Relaxed structures: Nb8Au

Films of Nb8Au with (101) faces were cut to different thicknesses. Each has the bulk's composition, and bare surfaces. Indices refer to the conventional cell of the ordered crystal (I4/mmm). On the cubic axes of the simpler crystal in which Nb and Au aren't told apart, (101) is of the type {310}. The in-plane lattice was held at the bulk's, and all atoms relaxed.

The (101) surface of Nb8Au (I4/mmm), 6.4 Å film, relaxed in r2SCAN:
18
Lattice="7.0926 -0.0011 0 -0.4074 7.0809 0 0 0 18.2905" pbc="T T F"
Nb 1.939 0.602 6.741
Nb 6.195 5.109 6.741
Nb 4.205 2.726 6.765
Au 6.254 0.79 7.309
Nb 1.499 3.085 7.528
Nb 3.691 5.406 7.528
Nb 1.015 5.738 8.568
Nb 3.702 0.99 8.72
Nb 5.909 3.327 8.72
Nb 0.953 1.311 9.571
Nb 5.431 6.054 9.571
Nb 3.232 3.644 9.723
Nb 0.556 3.976 10.762
Nb 2.748 6.297 10.762
Au 5.493 1.51 10.981
Nb 2.715 1.699 11.55
Nb 5.145 4.272 11.55
Nb 0.043 6.656 11.526

The (101) surface of Nb8Au (I4/mmm), 6.4 Å film, relaxed in PBEsol:
18
Lattice="7.0361 0 0 -0.4031 7.0246 0 0 0 18.2905" pbc="T T F"
Nb 1.933 0.57 6.762
Nb 4.14 2.735 6.787
Nb 6.175 5.062 6.762
Au 6.194 0.795 7.32
Nb 1.474 3.054 7.541
Nb 3.668 5.378 7.541
Nb 1.013 5.688 8.582
Nb 3.672 0.988 8.728
Nb 5.858 3.302 8.728
Nb 0.946 1.296 9.563
Nb 5.393 6.006 9.563
Nb 3.202 3.62 9.709
Nb 0.547 3.93 10.749
Nb 2.741 6.254 10.749
Au 5.46 1.489 10.97
Nb 2.685 1.714 11.529
Nb 5.076 4.246 11.529
Nb 0.075 6.573 11.503

The (101) surface of Nb8Au (I4/mmm), 9.5 Å film, relaxed in r2SCAN:
27
Lattice="7.0926 -0.0011 0 -0.4074 7.0809 0 0 0 21.4709" pbc="T T F"
Nb 1.906 0.455 6.73
Nb 4.094 2.83 6.712
Nb 6.34 5.151 6.73
Au 6.245 0.799 7.367
Nb 1.474 3.067 7.54
Nb 3.708 5.432 7.54
Nb 3.656 1.026 8.594
Nb 5.871 3.371 8.594
Nb 1.033 5.721 8.617
Nb 1.006 1.301 9.593
Nb 5.444 6.001 9.593
Nb 3.277 3.602 9.713
Au 5.467 1.534 10.735
Nb 0.583 3.873 10.735
Nb 2.852 6.276 10.735
Nb 0.158 6.547 11.758
Nb 2.835 1.768 11.878
Nb 5.083 4.148 11.878
Nb 0.186 2.043 12.877
Nb 2.402 4.428 12.854
Nb 4.656 6.778 12.877
Nb 2.367 0.002 13.93
Nb 6.819 4.716 13.93
Au 4.689 2.269 14.104
Nb 1.936 2.613 14.741
Nb 4.187 4.997 14.741
Nb 6.84 0.237 14.759

The (101) surface of Nb8Au (I4/mmm), 9.5 Å film, relaxed in PBEsol:
27
Lattice="7.0361 0 0 -0.4031 7.0246 0 0 0 21.4709" pbc="T T F"
Nb 1.884 0.407 6.765
Nb 4.024 2.844 6.754
Nb 6.335 5.121 6.765
Au 6.186 0.803 7.396
Nb 1.447 3.04 7.579
Nb 3.681 5.406 7.579
Nb 3.624 1.026 8.605
Nb 5.817 3.347 8.605
Nb 1.03 5.672 8.665
Nb 0.994 1.287 9.6
Nb 5.405 5.958 9.6
Nb 3.254 3.571 9.73
Au 5.424 1.522 10.735
Nb 0.571 3.835 10.735
Nb 2.837 6.235 10.735
Nb 0.154 6.499 11.741
Nb 2.817 1.757 11.871
Nb 5.04 4.111 11.871
Nb 2.379 4.398 12.806
Nb 0.187 2.019 12.865
Nb 4.628 6.722 12.865
Nb 2.364 0.005 13.892
Nb 6.764 4.664 13.892
Au 4.661 2.242 14.075
Nb 6.824 0.201 14.717
Nb 1.928 2.638 14.705
Nb 4.11 4.949 14.705

The (101) surface of Nb8Au (I4/mmm), 12.7 Å film, relaxed in r2SCAN:
36
Lattice="7.0926 -0.0011 0 -0.4074 7.0809 0 0 0 24.6513" pbc="T T F"
Nb 1.922 0.456 6.713
Nb 4.15 2.778 6.686
Nb 6.34 5.134 6.713
Au 6.269 0.777 7.361
Nb 1.498 3.064 7.507
Nb 3.712 5.409 7.507
Nb 3.662 1.006 8.58
Nb 5.89 3.366 8.58
Nb 1.046 5.708 8.59
Nb 1.009 1.285 9.585
Nb 5.46 5.999 9.585
Nb 3.276 3.603 9.651
Au 5.477 1.524 10.741
Nb 0.602 3.874 10.744
Nb 2.852 6.257 10.744
Nb 2.787 1.785 11.785
Nb 5.063 4.195 11.785
Nb 0.179 6.527 11.764
Nb 0.242 2.051 12.866
Nb 2.442 4.39 12.887
Nb 4.652 6.721 12.866
Au 4.645 2.311 13.91
Nb -0.23 4.66 13.907
Nb 2.02 7.043 13.907
Nb 6.846 0.232 15
Nb 2.02 2.551 15.066
Nb 4.254 4.917 15.066
Nb 4.231 0.469 16.071
Nb 6.46 2.829 16.071
Nb 1.575 5.209 16.062
Nb 1.531 0.772 17.144
Nb 6.002 5.507 17.144
Au 3.853 3.058 17.291
Nb 1.107 3.38 17.938
Nb 3.374 5.781 17.938
Nb 5.972 1.057 17.965

The (101) surface of Nb8Au (I4/mmm), 12.7 Å film, relaxed in PBEsol:
36
Lattice="7.0361 0 0 -0.4031 7.0246 0 0 0 24.6513" pbc="T T F"
Nb 4.082 2.789 6.744
Nb 1.902 0.432 6.762
Nb 6.31 5.101 6.762
Au 6.208 0.782 7.396
Nb 1.472 3.04 7.558
Nb 3.683 5.381 7.558
Nb 3.63 1.007 8.618
Nb 5.835 3.343 8.618
Nb 1.036 5.666 8.641
Nb 0.992 1.278 9.605
Nb 5.414 5.961 9.605
Nb 3.247 3.578 9.685
Au 5.431 1.516 10.763
Nb 0.592 3.845 10.762
Nb 2.829 6.213 10.762
Nb 2.763 1.77 11.788
Nb 5.024 4.164 11.788
Nb 0.176 6.477 11.766
Nb 0.242 2.036 12.863
Nb 2.426 4.353 12.885
Nb 4.615 6.666 12.863
Au 4.611 2.29 13.888
Nb -0.226 4.618 13.889
Nb 2.01 6.986 13.889
Nb 6.795 0.228 14.966
Nb 2.013 2.528 15.046
Nb 4.225 4.87 15.046
Nb 4.206 0.463 16.034
Nb 6.411 2.799 16.034
Nb 1.566 5.165 16.01
Nb 1.534 0.766 17.094
Nb 5.956 5.45 17.094
Au 3.834 3.024 17.255
Nb 5.959 1.017 17.907
Nb 1.103 3.374 17.889
Nb 3.328 5.73 17.889
